Relaxed surfaces of Nd2VTiO6 (P21/c)

Miller indices refer to the conventional cell with roughly a = 5.5 Å, b = 5.7 Å, c = 9.6 Å, beta = 125.1°. A slab's termination, or an adsorbate's site, needn't be the most stable one. Unless it was free, the lattice is the bulk crystal's, which may come from another functional.

A (010) slab (8 Nd, 24 O, 4 Ti and 4 V atoms), relaxed in r2SCAN:
40
Lattice="5.4566 0 0 -0.0184 7.7996 0 0 0 26.3955" pbc="T T F"
O 1.831 0.152 8.001
O 1.739 3.78 8.084
O 5.022 2.058 8.712
Nd 2.604 5.924 8.755
V 0.105 0.068 8.936
O 0.304 5.805 9.047
Nd 2.735 1.91 9.149
Ti 0.166 3.792 9.069
O 3.893 4.256 10.041
O 3.786 7.474 10.163
O 1.042 0.317 10.726
O 1.021 3.499 10.671
Nd 5.289 5.873 11.433
O 3.165 1.894 11.608
V 2.719 3.876 11.748
Ti 2.695 0.025 11.768
O 2.215 5.883 11.824
Nd 0.007 1.912 12.174
O 4.257 7.451 12.915
O 4.353 4.25 12.973
O 1.633 0.351 13.423
O 1.538 3.551 13.481
Nd 2.726 5.811 14.221
O 4.953 1.983 14.572
Ti 5.414 3.925 14.628
V 5.438 7.775 14.648
O 0.428 5.794 14.788
Nd 2.57 1.973 14.962
O 3.761 4.217 15.67
O 3.74 7.399 15.726
O 1.068 3.574 16.233
O 1.174 0.357 16.355
Nd -0.003 5.81 17.247
O 3.041 1.905 17.349
Ti 2.885 7.692 17.327
V 2.824 3.968 17.459
Nd 5.341 2.024 17.64
O 2.284 5.957 17.683
O 4.457 7.68 18.312
O 4.55 4.052 18.395

A (111) slab (16 Nd, 48 O, 8 Ti and 8 V atoms), relaxed in r2SCAN:
80
Lattice="7.8563 0 0 -0.2892 11.0576 0 0 0 26.1881" pbc="T T F"
O 7.638 7.383 7.914
O 0.198 1.816 7.993
O 3.725 3.741 7.995
O 3.662 9.235 8.053
O 5.684 10.988 8.542
Nd 5.824 8.368 8.814
V 0.092 0.107 8.918
V 0.014 5.663 8.91
Nd 1.656 8.372 8.864
Nd 6.171 2.686 9.03
O 5.865 5.097 8.98
Ti 3.908 5.224 8.989
O 2.114 6.002 8.994
Ti 3.912 10.811 9.043
Nd 2.097 2.498 9.107
O 1.898 11.042 9.277
O 4.258 1.571 9.887
O 0.417 3.881 10.109
O 4.422 7.012 10.087
O 7.465 9.406 10.15
O 7.556 1.177 10.586
O 3.651 4.382 10.619
O 7.644 6.612 10.679
O 4.175 9.954 10.661
O 1.91 8.263 11.213
Nd 1.836 5.666 11.519
Nd 5.705 5.628 11.56
O 2.033 2.19 11.671
Ti 0.125 2.743 11.696
V 4.05 2.665 11.671
O 6.058 3.213 11.66
V 3.921 8.214 11.714
Ti 0.002 8.274 11.746
Nd 2.134 10.898 11.795
Nd 6.016 10.833 11.946
O 5.948 8.24 12.207
O 0.235 9.911 12.791
O 4.483 1.019 12.865
O 0.558 4.227 12.888
O 3.619 6.54 12.878
O 7.691 1.617 13.323
O 0.409 7.153 13.31
O 3.47 9.467 13.301
O 3.793 3.783 13.397
O 5.937 5.453 13.981
Nd 5.869 2.86 14.243
Nd 1.894 2.795 14.393
Ti 4.026 5.42 14.442
O 2.284 0.446 14.517
V 0.107 5.479 14.475
O 5.827 10.481 14.529
V -0.022 11.029 14.517
Ti 3.903 10.95 14.492
Nd 6.18 8.066 14.628
Nd 2.192 8.027 14.669
O 2.118 5.431 14.975
O 7.709 3.74 15.527
O 4.241 7.082 15.509
O 4.618 1.459 15.602
O 0.377 9.312 15.569
O 4.419 4.288 16.038
O 7.463 6.682 16.101
O 3.612 9.812 16.079
O 0.059 1.065 16.301
O 2.13 2.652 16.911
Nd 2.221 0.139 17.081
Ti 0.116 2.882 17.145
O 1.914 7.692 17.194
Ti 0.12 8.469 17.199
O 6.02 8.596 17.208
Nd 5.713 11.008 17.158
V 4.225 2.529 17.27
Nd 2.372 5.322 17.324
V 4.014 8.031 17.278
Nd 6.06 5.326 17.374
O 6.2 2.706 17.646
O 0.366 4.459 18.135
O 4.12 0.821 18.195
O 0.303 9.953 18.193
O 4.246 6.311 18.274

A (11-3) slab (16 Nd, 48 O, 8 Ti and 8 V atoms), relaxed in r2SCAN:
80
Lattice="7.8563 0 0 0.2637 11.0764 0 0 0 26.2996" pbc="T T F"
O 3.939 10.185 8.001
O 7.642 0.998 8.077
O 3.975 4.717 8.086
O 0.221 6.52 8.115
O 6.142 8.457 8.544
Nd 5.978 10.888 8.875
Nd 2.057 10.996 8.939
V 3.982 2.96 8.976
V 4.127 8.461 8.965
O 1.952 2.337 9.073
Ti 7.844 2.537 9.1
O 6.044 3.169 9.068
Nd 6.04 5.525 9.078
Nd 2.221 5.676 9.134
Ti 7.895 8.077 9.097
O 2.031 8.3 9.313
O 0.457 4.321 10.026
O 7.806 9.894 10.049
O 4.357 1.192 10.228
O 4.263 6.694 10.162
O 7.489 7.13 10.616
O 7.645 1.71 10.741
O 4.461 9.458 10.7
O 3.701 3.914 10.752
O 2.032 0.037 11.266
Nd 1.897 2.633 11.588
Nd 5.674 2.67 11.662
O 5.961 5.045 11.732
V 0.135 5.505 11.73
O 2.139 6.038 11.735
Ti 3.939 0.031 11.78
Ti 4.048 5.597 11.775
Nd 2.449 8.416 11.808
V 0.296 11.037 11.761
Nd 6.225 8.515 11.996
O 6.125 11.044 12.25
O 3.671 1.629 12.871
O 4.465 7.17 12.873
O 0.519 9.311 12.851
O 0.565 3.955 13.017
O 3.765 9.908 13.282
O 0.395 1.158 13.429
O 3.811 4.552 13.448
O 7.722 6.694 13.427
O 6.062 2.82 14.05
Nd 5.962 5.349 14.304
Ti 0.127 2.756 14.52
V 4.034 2.827 14.539
Nd 1.881 5.448 14.491
Ti 0.282 8.267 14.524
Nd 6.249 0.117 14.638
O 2.191 7.825 14.564
V 4.195 8.358 14.569
O 6.226 8.818 14.568
Nd 2.169 0.155 14.711
O 2.034 2.751 15.033
O 0.63 9.95 15.548
O 4.277 1.077 15.559
O 7.725 4.406 15.6
O 4.698 6.733 15.684
O 7.565 1.595 16.072
O 7.924 7.169 16.138
O 4.38 3.97 16.251
O 3.873 9.543 16.273
O 2.299 5.564 16.987
Ti 4.078 0.25 17.2
O 2.114 0.451 17.226
Ti 4.291 5.787 17.203
Nd 2.109 8.188 17.165
Nd 6.146 8.339 17.221
O 6.142 10.694 17.231
V 0.203 5.403 17.335
V 0.348 10.903 17.324
Nd 2.273 2.868 17.361
Nd 6.208 2.976 17.425
O 6.044 5.407 17.755
O 4.281 1.789 18.222
O 4.109 7.344 18.184
O 0.355 9.147 18.213
O 0.391 3.678 18.299

A (10-1) slab (8 Nd, 24 O, 4 Ti and 4 V atoms), relaxed in r2SCAN:
40
Lattice="5.6521 0 0 0 7.7996 0 0 0 25.9862" pbc="T T F"
O 3.761 0.197 7.964
O 3.846 3.784 8.065
O 5.52 5.829 8.609
V 5.511 0.03 8.878
Nd 2.644 1.95 8.868
Nd 3.089 5.971 8.87
Ti 5.451 3.995 8.997
O 0.214 2.07 9.141
O 1.622 4.294 9.947
O 1.681 7.526 10.084
O 4.601 4.188 10.623
O 4.529 7.489 10.619
O 3.048 1.926 11.129
Nd 0.383 5.883 11.525
Nd 5.426 1.946 11.623
V 2.841 3.91 11.62
Ti 2.856 0.026 11.671
O 2.735 5.922 12.101
O 1.251 0.421 12.72
O 1.159 3.544 12.759
O 3.985 0.399 13.227
O 4.077 3.523 13.265
O 5.561 5.821 13.885
Ti 0.03 3.917 14.314
V 0.015 0.034 14.365
Nd 2.6 1.997 14.362
Nd 3.209 5.86 14.46
O 0.222 2.018 14.857
O 1.703 4.254 15.366
O 1.775 7.556 15.362
O 4.507 4.217 15.902
O 4.447 7.45 16.038
O 3.04 1.874 16.844
Ti 2.626 7.749 16.988
Nd 5.471 1.994 17.117
V 2.684 3.913 17.108
Nd 0.263 5.772 17.115
O 2.694 5.914 17.376
O 1.021 0.16 17.921
O 0.935 3.747 18.021

A (11-1) slab (12 Nd, 36 O, 6 Ti and 6 V atoms, net moment 4 μB), relaxed in r2SCAN:
60
Lattice="7.7996 0 0 0.0129 7.8563 0 0 0 27.4224" pbc="T T F"
O 4.439 7.542 7.918
O 7.318 7.548 7.931
Nd 5.845 1.537 8.147
Nd 5.882 5.81 8.226
O 5.753 3.636 9.259
O 3.782 1.86 9.543
O 0.082 1.749 9.596
Ti 0.113 7.708 9.683
V 3.88 7.68 9.709
V 0.014 3.72 9.81
O 1.971 7.499 9.77
Ti 3.942 3.663 10.004
O 4.185 5.636 10.061
O 7.517 5.757 10.092
O 5.823 0.057 10.15
O 2.032 3.875 10.25
Nd 1.901 1.764 11.445
Nd 1.953 5.879 11.54
O 0.264 0.096 11.733
O 4.387 3.41 11.749
O 3.631 0.13 11.795
O 7.387 3.422 11.802
Nd 5.904 5.493 11.914
Nd 5.916 1.495 11.992
O 3.548 5.673 13.336
O 1.912 3.133 13.409
O 0.413 5.564 13.367
O 5.833 7.323 13.372
Ti 0.019 3.652 13.711
V 3.919 3.652 13.711
V 0.026 7.58 13.711
Ti 3.926 7.58 13.711
O 5.926 4.17 14.013
O 4.29 1.631 14.087
O 7.426 1.739 14.056
O 2.018 7.837 14.05
Nd 1.922 5.809 15.43
Nd 1.935 1.811 15.509
O 0.451 3.881 15.621
O 4.207 7.173 15.628
O 3.451 3.893 15.674
O 7.574 7.207 15.689
Nd 5.886 1.425 15.882
Nd 5.937 5.539 15.978
O 5.807 3.428 17.172
O 0.321 1.546 17.331
O 2.015 7.247 17.272
O 3.653 1.667 17.361
Ti 3.896 3.64 17.419
V 0.024 3.583 17.613
V 3.971 7.48 17.714
Ti 7.738 7.452 17.739
O 5.88 7.66 17.652
O 7.756 5.554 17.827
O 4.057 5.444 17.879
O 2.085 3.668 18.163
Nd 1.957 1.494 19.196
Nd 1.993 5.766 19.275
O 0.533 7.612 19.492
O 3.412 7.617 19.505

A (110) slab (12 Nd, 36 O, 6 Ti and 6 V atoms), relaxed in r2SCAN with the first 23 atoms held:
60
Lattice="7.8563 0 0 3.7771 8.7259 0 0 0 26.5756" pbc="T T F"
O 7.549 3.396 11.269
O 7.699 0.484 11.798
O 6.067 5.698 11.753
V 4.054 5.206 11.908
Ti 7.982 5.206 11.908
O 4.487 1.201 12.019
O 2.04 4.713 12.064
O 8.414 7.015 12.548
Nd 2.431 2.505 12.934
Nd 6.267 2.47 13.023
O 3.823 6.789 13.203
O 5.956 8.541 13.18
O 4.489 3.995 13.544
Ti 4.047 8.688 13.663
V 7.975 8.688 13.663
O 7.684 4.656 13.781
O 6.217 0.11 14.145
O 8.351 1.862 14.122
Nd 5.906 6.181 14.303
Nd 9.742 6.146 14.392
O 3.759 1.636 14.778
O 2.277 3.938 15.262
O 7.687 7.45 15.307
O 3.975 4.88 8.161
O 9.903 6.91 8.31
Ti 3.93 6.684 8.522
V 7.926 7.013 8.519
O 8.1 3.149 8.684
O 5.899 6.664 8.657
O 4.028 8.697 9.226
Nd 6.134 4.329 9.402
Nd 2.131 4.254 9.495
O 7.684 8.608 9.637
O 5.919 1.709 9.715
V 7.949 1.763 9.935
O 8.224 5.744 10.021
Ti 4.163 1.694 10.286
O 3.682 6.378 10.355
O 2.164 1.884 10.471
O 4.23 3.58 10.652
Nd 9.825 7.978 10.657
Nd 5.675 7.985 10.783
Ti 4.189 3.411 15.427
V 8.109 3.429 15.458
O 6.098 2.949 15.641
O 4.459 8.184 15.573
O 4.629 5.297 15.987
Nd 6.59 0.714 16.434
Nd 2.497 0.81 16.623
O 7.837 5.046 16.668
O 10.012 6.705 16.765
O 8.523 2.187 17.112
Ti 8 7.034 17.146
V 4.181 6.857 17.243
O 3.848 2.938 17.263
O 4.617 0.075 17.545
O 6.19 7.057 17.611
Nd 2.118 4.448 17.714
Nd 5.87 4.493 17.836
O 3.984 5.532 18.61
